Relaxed structures: P63/mmc Nb4AlC3(0001) on Pna21 MgSiN2(010)

10 cells of Nb4AlC3(0001) on 3 of MgSiN2(010), with [1-100] along [100]; the film is strained by −3.1% and −4.8% in the plane and +3.2% along its normal. The learned potential PET-MAD placed the film on the substrate, for up to three pairs of terminations. DFT then relaxed up to 6 Å on each side of the interface, with the rest of the substrate held and the rest of the film rigid, and the same atoms of each slab alone.

The interface (10 Al, 30 C, 36 Mg, 72 N, 40 Nb and 36 Si atoms), relaxed in r2SCAN+rVV10:
224
Lattice="0 5.2609 0 -14.9217 0 0 0 0 44.8" pbc="T T F"
N -14.253 2.891 7.264
N -9.279 2.891 7.264
N -4.306 2.891 7.264
Mg -9.999 4.757 7.419
Mg -5.025 4.757 7.419
Mg -0.051 4.757 7.419
Si -12.716 3.144 7.744
Si -7.742 3.144 7.744
Si -2.768 3.144 7.744
N -12.012 4.677 7.685
N -7.038 4.677 7.685
N -2.064 4.677 7.685
N -12.038 2.048 8.868
N -7.064 2.048 8.868
N -2.09 2.048 8.868
Mg -9.982 2.175 9.036
Mg -5.009 2.175 9.036
Mg -0.035 2.175 9.036
Si -12.505 0.367 9.053
Si -7.532 0.367 9.053
Si -2.558 0.367 9.053
N -14.232 0.256 9.238
N -9.258 0.256 9.238
N -4.284 0.256 9.238
N -11.746 5.019 10.491
N -6.772 5.019 10.491
N -1.798 5.019 10.491
Mg -12.438 3.079 10.69
Mg -7.464 3.079 10.69
Mg -2.49 3.079 10.69
Si -10.015 4.893 10.671
Si -5.041 4.893 10.671
Si -0.067 4.893 10.671
N -14.549 3.203 10.865
N -9.575 3.203 10.865
N -4.601 3.203 10.865
N -14.541 0.576 12.084
N -9.567 0.576 12.084
N -4.593 0.576 12.084
Mg -12.437 0.441 12.299
Mg -7.463 0.441 12.299
Mg -2.489 0.441 12.299
Si -10.012 2.261 12.282
Si -5.038 2.261 12.282
Si -0.065 2.261 12.282
N -11.741 2.373 12.474
N -6.767 2.373 12.474
N -1.793 2.373 12.474
N -14.228 2.888 13.707
N -9.254 2.888 13.707
N -4.28 2.888 13.707
Si -12.499 3 13.899
Si -7.525 3 13.899
Si -2.551 3 13.899
Mg -9.95 4.82 13.882
Mg -4.976 4.82 13.882
Mg -0.003 4.82 13.882
N -12.052 4.688 14.092
N -7.078 4.688 14.092
N -2.104 4.688 14.092
N -12.052 2.057 15.312
N -7.078 2.057 15.312
N -2.104 2.057 15.312
Si -12.499 0.37 15.504
Si -7.525 0.37 15.504
Si -2.551 0.37 15.504
Mg -9.95 2.189 15.521
Mg -4.976 2.189 15.521
Mg -0.003 2.189 15.521
N -14.228 0.257 15.697
N -9.254 0.257 15.697
N -4.28 0.257 15.697
N -11.741 5.004 16.929
N -6.767 5.004 16.929
N -1.793 5.004 16.929
Mg -12.437 3.072 17.105
Mg -7.463 3.072 17.105
Mg -2.489 3.072 17.105
Si -10.012 4.891 17.122
Si -5.038 4.891 17.122
Si -0.065 4.891 17.122
N -14.539 3.204 17.314
N -9.565 3.204 17.314
N -4.591 3.204 17.314
N -14.539 0.573 18.534
N -9.565 0.573 18.534
N -4.591 0.573 18.534
Mg -12.437 0.441 18.744
Mg -7.463 0.441 18.744
Mg -2.489 0.441 18.744
Si -10.012 2.261 18.727
Si -5.038 2.261 18.727
Si -0.065 2.261 18.727
N -11.741 2.373 18.919
N -6.767 2.373 18.919
N -1.793 2.373 18.919
N -14.228 2.888 20.152
N -9.254 2.888 20.152
N -4.28 2.888 20.152
Si -7.527 3.006 20.326
Mg -14.913 4.824 20.346
Mg -9.964 4.807 20.316
Mg -4.976 4.826 20.312
Si -12.505 2.999 20.359
Si -2.541 2.999 20.357
N -7.089 4.693 20.473
N -2.089 4.688 20.536
N -12.06 4.691 20.558
N -7.082 2.059 21.732
N -12.089 2.069 21.806
N -2.066 2.064 21.778
Si -7.544 0.373 21.869
Si -2.529 0.376 21.939
Mg -9.984 2.165 21.945
Si -12.496 0.36 21.986
Mg -14.87 2.196 22.011
Mg -4.974 2.223 21.975
N -9.264 0.243 22.116
N -4.259 0.306 22.102
N -14.221 0.224 22.198
N -6.765 4.927 23.202
N -11.684 5.026 23.413
N -1.807 4.996 23.387
Mg -7.551 3.094 23.483
Si -5.073 4.918 23.468
Si -9.938 4.888 23.599
Si -0.085 4.899 23.64
Mg -2.434 3.028 23.658
Mg -12.322 3.059 23.729
N -9.628 3.167 23.735
N -4.509 3.297 23.733
N -14.577 3.208 23.86
N -9.274 0.553 24.932
N -4.861 0.688 24.87
Mg -2.839 0.336 25.036
Mg -7.148 0.497 24.977
N -14.508 0.621 24.985
Mg -12.505 0.426 25.117
Si -5.1 2.42 25.136
Si -9.792 2.182 25.188
Si -0.14 2.225 25.242
N -6.824 2.566 25.271
N -1.924 2.204 25.651
N -11.491 2.237 25.776
Nb -5.268 0.554 27.342
Nb -6.84 3.205 27.265
Nb -14.305 0.545 27.416
Nb -8.426 0.589 27.407
Nb -12.8 3.21 27.396
Nb -3.738 3.209 27.375
Nb -11.341 0.652 27.527
Nb -9.934 3.21 27.488
Nb -0.875 3.204 27.494
Nb -2.279 0.661 27.577
C -8.329 2.345 28.589
C -5.333 2.334 28.556
C -9.826 4.984 28.65
C -6.832 4.99 28.565
C -3.843 4.975 28.622
C -14.284 2.316 28.677
C -11.352 2.355 28.736
C -2.347 2.369 28.739
C -12.818 4.965 28.677
C -0.831 4.974 28.698
Nb -6.834 1.466 29.922
Nb -8.311 4.106 29.948
Nb -5.348 4.092 29.931
Nb -12.804 1.453 30.018
Nb -9.799 1.47 29.999
Nb -3.863 1.47 29.98
Nb -0.855 1.464 30.032
Nb -14.291 4.102 30.015
Nb -11.302 4.112 30.03
Nb -2.362 4.112 30.023
C -8.305 0.58 31.343
C -5.355 0.571 31.331
C -6.827 3.204 31.335
C -14.291 0.57 31.374
C -11.304 0.582 31.373
C -2.366 0.584 31.375
C -12.798 3.207 31.372
C -9.804 3.216 31.363
C -3.866 3.212 31.353
C -0.867 3.213 31.377
Nb -14.293 2.321 32.717
Nb -11.309 2.321 32.717
Nb -8.325 2.321 32.717
Nb -5.34 2.321 32.717
Nb -2.356 2.321 32.717
Nb -12.801 4.951 32.717
Nb -9.817 4.951 32.717
Nb -6.832 4.951 32.717
Nb -3.848 4.951 32.717
Nb -0.864 4.951 32.717
C -12.8 1.437 34.049
C -9.815 1.437 34.049
C -6.831 1.437 34.049
C -3.847 1.437 34.049
C -0.862 1.437 34.049
C -14.292 4.068 34.049
C -11.308 4.068 34.049
C -8.323 4.068 34.049
C -5.339 4.068 34.049
C -2.354 4.068 34.049
Nb -14.291 0.551 35.29
Nb -11.306 0.551 35.29
Nb -8.322 0.551 35.29
Nb -5.338 0.551 35.29
Nb -2.353 0.551 35.29
Nb -12.799 3.181 35.29
Nb -9.814 3.181 35.29
Nb -6.83 3.181 35.29
Nb -3.845 3.181 35.29
Nb -0.861 3.181 35.29
Al -14.289 2.304 37.555
Al -11.305 2.304 37.555
Al -8.32 2.304 37.555
Al -5.336 2.304 37.555
Al -2.352 2.304 37.555
Al -12.797 4.935 37.555
Al -9.813 4.935 37.555
Al -6.828 4.935 37.555
Al -3.844 4.935 37.555
Al -0.86 4.935 37.555

The strained slab of P63/mmc Nb4AlC3(0001) alone (10 Al, 30 C and 40 Nb atoms), relaxed in r2SCAN+rVV10:
80
Lattice="0 5.2609 0 -14.9217 0 0 0 0 24" pbc="T T F"
Nb -14.265 0.632 6.965
Nb -11.28 0.632 6.965
Nb -8.296 0.632 6.965
Nb -5.312 0.632 6.965
Nb -2.327 0.632 6.965
Nb -12.773 3.263 6.965
Nb -9.788 3.263 6.965
Nb -6.804 3.263 6.965
Nb -3.82 3.263 6.965
Nb -0.835 3.263 6.965
C -14.265 2.382 8.142
C -11.28 2.382 8.142
C -8.296 2.382 8.142
C -5.312 2.382 8.142
C -2.327 2.382 8.142
C -12.773 5.012 8.142
C -9.788 5.012 8.142
C -6.804 5.012 8.142
C -3.82 5.012 8.142
C -0.835 5.012 8.142
Nb -12.773 1.502 9.496
Nb -9.788 1.502 9.496
Nb -6.804 1.502 9.496
Nb -3.82 1.502 9.496
Nb -0.835 1.502 9.496
Nb -14.265 4.133 9.496
Nb -11.28 4.133 9.496
Nb -8.296 4.133 9.496
Nb -5.312 4.133 9.496
Nb -2.327 4.133 9.496
C -14.265 0.614 10.866
C -11.28 0.614 10.866
C -8.296 0.614 10.866
C -5.312 0.614 10.866
C -2.328 0.614 10.866
C -12.773 3.244 10.866
C -9.788 3.244 10.866
C -6.804 3.244 10.866
C -3.82 3.244 10.866
C -0.835 3.244 10.866
Nb -14.265 2.357 12.223
Nb -11.281 2.357 12.223
Nb -8.297 2.357 12.223
Nb -5.312 2.357 12.223
Nb -2.328 2.357 12.223
Nb -12.773 4.988 12.223
Nb -9.789 4.988 12.223
Nb -6.805 4.988 12.223
Nb -3.82 4.988 12.223
Nb -0.836 4.988 12.223
C -12.772 1.474 13.555
C -9.787 1.474 13.555
C -6.803 1.474 13.555
C -3.819 1.474 13.555
C -0.835 1.474 13.555
C -14.264 4.104 13.555
C -11.28 4.104 13.555
C -8.295 4.104 13.555
C -5.311 4.104 13.555
C -2.327 4.104 13.555
Nb -14.263 0.587 14.795
Nb -11.278 0.587 14.795
Nb -8.294 0.587 14.795
Nb -5.31 0.587 14.795
Nb -2.325 0.587 14.795
Nb -12.771 3.218 14.795
Nb -9.786 3.218 14.795
Nb -6.802 3.218 14.795
Nb -3.818 3.218 14.795
Nb -0.833 3.218 14.795
Al -14.261 2.34 17.06
Al -11.277 2.34 17.06
Al -8.293 2.34 17.06
Al -5.308 2.34 17.06
Al -2.324 2.34 17.06
Al -12.769 4.971 17.06
Al -9.785 4.971 17.06
Al -6.8 4.971 17.06
Al -3.816 4.971 17.06
Al -0.832 4.971 17.06

The interface (10 Al, 30 C, 36 Mg, 72 N, 40 Nb and 36 Si atoms), relaxed in r2SCAN+rVV10:
224
Lattice="0 5.2609 0 -14.9217 0 0 0 0 44.8" pbc="T T F"
N -12.028 2.103 7.248
N -7.054 2.103 7.248
N -2.08 2.103 7.248
Mg -10.006 2.171 7.405
Mg -5.032 2.171 7.405
Mg -0.058 2.171 7.405
N -14.2 0.272 7.644
N -9.226 0.272 7.644
N -4.252 0.272 7.644
Si -12.575 0.647 7.741
Si -7.601 0.647 7.741
Si -2.627 0.647 7.741
N -11.72 4.99 8.872
N -6.746 4.99 8.872
N -1.772 4.99 8.872
Mg -12.447 3.116 8.982
Mg -7.473 3.116 8.982
Mg -2.499 3.116 8.982
Si -9.989 4.886 9.044
Si -5.016 4.886 9.044
Si -0.042 4.886 9.044
N -14.544 3.203 9.225
N -9.571 3.203 9.225
N -4.597 3.203 9.225
N -14.539 0.575 10.464
N -9.565 0.575 10.464
N -4.591 0.575 10.464
Si -10.015 2.266 10.642
Si -5.042 2.266 10.642
Si -0.068 2.266 10.642
Mg -12.431 0.452 10.707
Mg -7.457 0.452 10.707
Mg -2.483 0.452 10.707
N -11.742 2.385 10.835
N -6.768 2.385 10.835
N -1.794 2.385 10.835
N -14.225 2.888 12.069
N -9.251 2.888 12.069
N -4.277 2.888 12.069
Mg -9.95 4.82 12.247
Mg -4.976 4.82 12.247
Mg -0.003 4.82 12.247
Si -12.499 3 12.264
Si -7.525 3 12.264
Si -2.551 3 12.264
N -12.052 4.688 12.457
N -7.078 4.688 12.457
N -2.104 4.688 12.457
N -12.052 2.057 13.677
N -7.078 2.057 13.677
N -2.104 2.057 13.677
Si -12.499 0.37 13.869
Si -7.525 0.37 13.869
Si -2.551 0.37 13.869
Mg -9.95 2.189 13.886
Mg -4.976 2.189 13.886
Mg -0.003 2.189 13.886
N -14.228 0.257 14.062
N -9.254 0.257 14.062
N -4.28 0.257 14.062
N -11.741 5.004 15.294
N -6.767 5.004 15.294
N -1.793 5.004 15.294
Mg -12.437 3.072 15.47
Mg -7.463 3.072 15.47
Mg -2.489 3.072 15.47
Si -10.012 4.891 15.487
Si -5.038 4.891 15.487
Si -0.065 4.891 15.487
N -14.539 3.204 15.679
N -9.565 3.204 15.679
N -4.591 3.204 15.679
N -14.539 0.573 16.899
N -9.565 0.573 16.899
N -4.591 0.573 16.899
Mg -12.437 0.441 17.109
Mg -7.463 0.441 17.109
Mg -2.489 0.441 17.109
Si -10.012 2.261 17.092
Si -5.038 2.261 17.092
Si -0.065 2.261 17.092
N -11.741 2.373 17.285
N -6.767 2.373 17.285
N -1.793 2.373 17.285
N -14.228 2.888 18.517
N -9.254 2.888 18.517
N -4.28 2.888 18.517
Si -12.499 3 18.709
Si -7.525 3 18.709
Si -2.551 3 18.709
Mg -9.95 4.82 18.692
Mg -4.976 4.82 18.692
Mg -0.003 4.82 18.692
N -12.052 4.688 18.902
N -7.078 4.688 18.902
N -2.104 4.688 18.902
N -12.052 2.057 20.122
N -7.078 2.057 20.122
N -2.104 2.057 20.122
Si -12.504 0.362 20.333
Si -7.527 0.372 20.299
Si -2.542 0.374 20.321
Mg -9.957 2.182 20.347
Mg -4.973 2.189 20.31
Mg 0 2.191 20.34
N -9.26 0.239 20.511
N -14.233 0.254 20.526
N -4.268 0.273 20.468
N -6.742 4.999 21.693
N -11.768 4.995 21.781
N -1.794 5.033 21.784
Mg -7.499 3.115 21.864
Mg -2.462 3.075 21.91
Si -10.037 4.878 21.933
Si -5.014 4.898 21.878
Mg -12.435 3.034 21.964
Si -0.06 4.9 21.961
N -4.548 3.224 22.051
N -14.559 3.199 22.154
N -9.583 3.197 22.172
N -9.583 0.566 23.315
N -4.552 0.606 23.264
Mg -7.483 0.513 23.417
N -14.529 0.578 23.394
Si -5.043 2.278 23.428
Si -9.973 2.238 23.616
Si -0.065 2.272 23.588
N -6.75 2.357 23.579
Mg -12.313 0.379 23.749
Mg -2.525 0.439 23.659
N -11.708 2.354 23.81
N -1.813 2.399 23.776
N -14.19 2.978 24.948
N -4.422 2.987 24.855
N -9.089 2.77 25.004
Si -7.365 3.035 25.037
Mg -5.134 4.922 24.988
Si -2.724 2.978 25.143
Mg -9.459 4.774 25.057
N -7.178 4.762 25.117
Mg -0.052 4.817 25.114
Si -12.483 2.988 25.226
N -11.693 4.551 25.754
N -2.319 4.634 25.781
Nb -7.019 0.07 27.267
Nb -5.449 2.749 27.301
Nb -8.572 2.717 27.397
Nb -14.42 2.753 27.377
Nb -12.958 0.123 27.452
Nb -3.89 0.123 27.5
Nb -1.052 0.136 27.546
Nb -11.494 2.836 27.54
Nb -10.114 0.125 27.591
Nb -2.444 2.833 27.591
C -6.99 1.863 28.546
C -4.005 1.897 28.636
C -8.497 4.493 28.588
C -5.499 4.504 28.564
C -12.975 1.893 28.693
C -9.995 1.884 28.697
C -0.982 1.896 28.71
C -14.449 4.497 28.687
C -11.525 4.522 28.777
C -2.505 4.542 28.797
Nb -5.512 0.999 29.938
Nb -6.997 3.631 29.924
Nb -14.453 1.017 30.028
Nb -8.472 0.989 29.963
Nb -12.966 3.633 30.034
Nb -9.955 3.624 30.039
Nb -4.034 3.634 30.004
Nb -1.011 3.639 30.045
Nb -11.463 1.014 30.054
Nb -2.524 1.026 30.061
C -12.964 0.118 31.401
C -9.964 0.12 31.389
C -6.988 0.102 31.355
C -4.029 0.123 31.376
C -1.024 0.124 31.397
C -14.453 2.74 31.399
C -8.461 2.74 31.361
C -5.522 2.735 31.351
C -11.466 2.756 31.4
C -2.528 2.764 31.402
Nb -12.963 1.861 32.74
Nb -9.979 1.861 32.74
Nb -6.994 1.861 32.74
Nb -4.01 1.861 32.74
Nb -1.026 1.861 32.74
Nb -14.455 4.491 32.74
Nb -11.471 4.491 32.74
Nb -8.486 4.491 32.74
Nb -5.502 4.491 32.74
Nb -2.518 4.491 32.74
C -14.454 0.977 34.072
C -11.469 0.977 34.072
C -8.485 0.977 34.072
C -5.501 0.977 34.072
C -2.516 0.977 34.072
C -12.961 3.608 34.072
C -9.977 3.608 34.072
C -6.993 3.608 34.072
C -4.008 3.608 34.072
C -1.024 3.608 34.072
Nb -12.96 0.091 35.313
Nb -9.976 0.091 35.313
Nb -6.992 0.091 35.313
Nb -4.007 0.091 35.313
Nb -1.023 0.091 35.313
Nb -14.452 2.721 35.313
Nb -11.468 2.721 35.313
Nb -8.484 2.721 35.313
Nb -5.499 2.721 35.313
Nb -2.515 2.721 35.313
Al -12.959 1.844 37.578
Al -9.974 1.844 37.578
Al -6.99 1.844 37.578
Al -4.006 1.844 37.578
Al -1.021 1.844 37.578
Al -14.451 4.474 37.578
Al -11.467 4.474 37.578
Al -8.482 4.474 37.578
Al -5.498 4.474 37.578
Al -2.514 4.474 37.578

The interface (10 Al, 30 C, 36 Mg, 72 N, 40 Nb and 36 Si atoms), relaxed in r2SCAN+rVV10:
224
Lattice="0 5.2609 0 -14.9217 0 0 0 0 43.2" pbc="T T F"
N -12.028 2.103 6.546
N -7.054 2.103 6.546
N -2.08 2.103 6.546
Mg -10.006 2.171 6.703
Mg -5.032 2.171 6.703
Mg -0.058 2.171 6.703
N -14.2 0.272 6.942
N -9.226 0.272 6.942
N -4.252 0.272 6.942
Si -12.575 0.647 7.039
Si -7.601 0.647 7.039
Si -2.627 0.647 7.039
N -11.72 4.99 8.17
N -6.746 4.99 8.17
N -1.772 4.99 8.17
Mg -12.447 3.116 8.28
Mg -7.473 3.116 8.28
Mg -2.499 3.116 8.28
Si -9.989 4.886 8.342
Si -5.016 4.886 8.342
Si -0.042 4.886 8.342
N -14.544 3.203 8.523
N -9.571 3.203 8.523
N -4.597 3.203 8.523
N -14.539 0.575 9.762
N -9.565 0.575 9.762
N -4.591 0.575 9.762
Si -10.015 2.266 9.94
Si -5.042 2.266 9.94
Si -0.068 2.266 9.94
Mg -12.431 0.452 10.005
Mg -7.457 0.452 10.005
Mg -2.483 0.452 10.005
N -11.742 2.385 10.133
N -6.768 2.385 10.133
N -1.794 2.385 10.133
N -14.225 2.888 11.367
N -9.251 2.888 11.367
N -4.277 2.888 11.367
Mg -9.95 4.82 11.545
Mg -4.976 4.82 11.545
Mg -0.003 4.82 11.545
Si -12.499 3 11.562
Si -7.525 3 11.562
Si -2.551 3 11.562
N -12.052 4.688 11.755
N -7.078 4.688 11.755
N -2.104 4.688 11.755
N -12.052 2.057 12.975
N -7.078 2.057 12.975
N -2.104 2.057 12.975
Si -12.499 0.37 13.168
Si -7.525 0.37 13.168
Si -2.551 0.37 13.168
Mg -9.95 2.189 13.184
Mg -4.976 2.189 13.184
Mg -0.003 2.189 13.184
N -14.228 0.257 13.36
N -9.254 0.257 13.36
N -4.28 0.257 13.36
N -11.741 5.004 14.592
N -6.767 5.004 14.592
N -1.793 5.004 14.592
Mg -12.437 3.072 14.768
Mg -7.463 3.072 14.768
Mg -2.489 3.072 14.768
Si -10.012 4.891 14.785
Si -5.038 4.891 14.785
Si -0.065 4.891 14.785
N -14.539 3.204 14.977
N -9.565 3.204 14.977
N -4.591 3.204 14.977
N -14.539 0.573 16.197
N -9.565 0.573 16.197
N -4.591 0.573 16.197
Mg -12.437 0.441 16.407
Mg -7.463 0.441 16.407
Mg -2.489 0.441 16.407
Si -10.012 2.261 16.39
Si -5.038 2.261 16.39
Si -0.065 2.261 16.39
N -11.741 2.373 16.582
N -6.767 2.373 16.582
N -1.793 2.373 16.582
N -14.228 2.888 17.815
N -9.254 2.888 17.815
N -4.28 2.888 17.815
Si -12.499 3 18.007
Si -7.525 3 18.007
Si -2.551 3 18.007
Mg -9.95 4.82 17.991
Mg -4.976 4.82 17.991
Mg -0.003 4.82 17.991
N -12.052 4.688 18.2
N -7.078 4.688 18.2
N -2.104 4.688 18.2
N -12.052 2.057 19.42
N -7.078 2.057 19.42
N -2.104 2.057 19.42
Si -12.501 0.374 19.606
Si -7.522 0.372 19.609
Si -2.553 0.362 19.622
Mg -9.956 2.197 19.592
Mg -4.966 2.183 19.662
Mg 0 2.188 19.666
N -14.232 0.233 19.828
N -4.281 0.226 19.791
N -9.252 0.295 19.759
N -11.729 5.03 21.018
N -6.777 4.989 21.037
N -1.806 5.012 21.071
Mg -12.432 3.121 21.181
Mg -7.473 3.062 21.212
Si -9.991 4.934 21.177
Si -5.049 4.874 21.216
Mg -2.483 3.067 21.272
N -9.562 3.25 21.3
Si -0.085 4.884 21.259
N -14.532 3.205 21.547
N -4.575 3.201 21.534
N -9.54 0.647 22.569
N -4.576 0.569 22.561
N -14.563 0.568 22.655
Si -9.96 2.343 22.73
Mg -12.435 0.54 22.763
Mg -7.463 0.423 22.927
Si -5.086 2.17 22.889
N -11.69 2.408 22.933
Mg -2.491 0.471 22.954
Si -0.048 2.232 22.968
N -6.79 2.343 23.035
N -1.773 2.432 23.151
N -9.237 3.148 24.036
Mg -4.832 4.695 24.246
Mg -10.118 4.948 24.288
N -14.053 2.66 24.446
Si -12.285 3.008 24.42
Si -7.561 3.114 24.4
Mg -14.391 4.782 24.394
N -4.375 2.55 24.47
N -12.235 4.759 24.545
Si -2.63 3.011 24.559
N -6.828 4.692 24.642
N -2.801 4.742 24.722
Al -14.028 2.233 26.407
Al -4.855 2.32 26.391
Al -11.009 2.338 26.539
Al -6.636 4.919 26.494
Al -12.314 5.009 26.476
Al -3.116 5.008 26.557
Al -7.842 2.268 26.664
Al -1.872 2.335 26.74
Al -0.343 5.042 26.799
Al -9.452 5.079 26.8
Nb -12.386 1.414 28.833
Nb -6.398 1.423 28.835
Nb -3.414 1.431 28.84
Nb -4.906 4.053 28.761
Nb -0.428 1.447 28.928
Nb -9.401 1.466 28.912
Nb -13.842 4.041 28.879
Nb -10.894 4.055 28.883
Nb -7.905 4.07 28.879
Nb -1.906 4.071 28.905
C -13.858 0.534 30.114
C -4.907 0.53 30.057
C -10.89 0.552 30.106
C -7.89 0.564 30.097
C -1.931 0.566 30.115
C -12.367 3.157 30.109
C -9.39 3.207 30.122
C -6.386 3.179 30.064
C -3.431 3.182 30.075
C -0.423 3.198 30.132
Nb -13.861 2.294 31.437
Nb -10.879 2.297 31.435
Nb -7.885 2.3 31.428
Nb -4.911 2.299 31.402
Nb -1.934 2.302 31.438
Nb -12.368 4.928 31.433
Nb -9.384 4.935 31.439
Nb -6.398 4.926 31.408
Nb -3.425 4.929 31.412
Nb -0.433 4.931 31.447
C -12.37 1.415 32.799
C -9.386 1.415 32.799
C -6.402 1.415 32.799
C -3.417 1.415 32.799
C -0.433 1.415 32.799
C -13.862 4.046 32.799
C -10.878 4.046 32.799
C -7.894 4.046 32.799
C -4.909 4.046 32.799
C -1.925 4.046 32.799
Nb -13.862 0.533 34.136
Nb -10.878 0.533 34.136
Nb -7.894 0.533 34.136
Nb -4.909 0.533 34.136
Nb -1.925 0.533 34.136
Nb -12.37 3.163 34.136
Nb -9.386 3.163 34.136
Nb -6.401 3.163 34.136
Nb -3.417 3.163 34.136
Nb -0.433 3.163 34.136
C -13.863 2.28 35.549
C -10.879 2.28 35.549
C -7.894 2.28 35.549
C -4.91 2.28 35.549
C -1.925 2.28 35.549
C -12.371 4.911 35.549
C -9.386 4.911 35.549
C -6.402 4.911 35.549
C -3.418 4.911 35.549
C -0.433 4.911 35.549
Nb -12.37 1.398 36.697
Nb -9.385 1.398 36.697
Nb -6.401 1.398 36.697
Nb -3.417 1.398 36.697
Nb -0.432 1.398 36.697
Nb -13.862 4.028 36.697
Nb -10.877 4.028 36.697
Nb -7.893 4.028 36.697
Nb -4.909 4.028 36.697
Nb -1.924 4.028 36.697

The strained slab of P63/mmc Nb4AlC3(0001) alone (10 Al, 30 C and 40 Nb atoms), relaxed in r2SCAN+rVV10:
80
Lattice="0 5.2609 0 -14.9217 0 0 0 0 24" pbc="T T F"
Al -13.881 2.353 6.919
Al -10.896 2.353 6.919
Al -7.912 2.353 6.919
Al -4.928 2.353 6.919
Al -1.943 2.353 6.919
Al -12.389 4.983 6.919
Al -9.404 4.983 6.919
Al -6.42 4.983 6.919
Al -3.436 4.983 6.919
Al -0.451 4.983 6.919
Nb -12.389 1.478 9.225
Nb -9.404 1.478 9.225
Nb -6.42 1.478 9.225
Nb -3.436 1.478 9.225
Nb -0.451 1.478 9.225
Nb -13.881 4.109 9.225
Nb -10.896 4.109 9.225
Nb -7.912 4.109 9.225
Nb -4.928 4.109 9.225
Nb -1.944 4.109 9.225
C -13.881 0.592 10.466
C -10.896 0.592 10.466
C -7.912 0.592 10.466
C -4.928 0.592 10.466
C -1.944 0.592 10.466
C -12.389 3.223 10.466
C -9.404 3.223 10.466
C -6.42 3.223 10.466
C -3.436 3.223 10.466
C -0.451 3.223 10.466
Nb -13.881 2.338 11.797
Nb -10.897 2.338 11.797
Nb -7.912 2.338 11.797
Nb -4.928 2.338 11.797
Nb -1.944 2.338 11.797
Nb -12.389 4.968 11.797
Nb -9.404 4.968 11.797
Nb -6.42 4.968 11.797
Nb -3.436 4.968 11.797
Nb -0.451 4.968 11.797
C -12.389 1.452 13.162
C -9.404 1.452 13.162
C -6.42 1.452 13.162
C -3.436 1.452 13.162
C -0.451 1.452 13.162
C -13.881 4.083 13.162
C -10.896 4.083 13.162
C -7.912 4.083 13.162
C -4.928 4.083 13.162
C -1.944 4.083 13.162
Nb -13.881 0.57 14.499
Nb -10.896 0.57 14.499
Nb -7.912 0.57 14.499
Nb -4.928 0.57 14.499
Nb -1.943 0.57 14.499
Nb -12.389 3.201 14.499
Nb -9.404 3.201 14.499
Nb -6.42 3.201 14.499
Nb -3.436 3.201 14.499
Nb -0.451 3.201 14.499
C -13.881 2.318 15.912
C -10.897 2.318 15.912
C -7.912 2.318 15.912
C -4.928 2.318 15.912
C -1.944 2.318 15.912
C -12.389 4.948 15.912
C -9.405 4.948 15.912
C -6.42 4.948 15.912
C -3.436 4.948 15.912
C -0.452 4.948 15.912
Nb -12.388 1.435 17.061
Nb -9.404 1.435 17.061
Nb -6.419 1.435 17.061
Nb -3.435 1.435 17.061
Nb -0.451 1.435 17.061
Nb -13.88 4.066 17.061
Nb -10.896 4.066 17.061
Nb -7.912 4.066 17.061
Nb -4.927 4.066 17.061
Nb -1.943 4.066 17.061
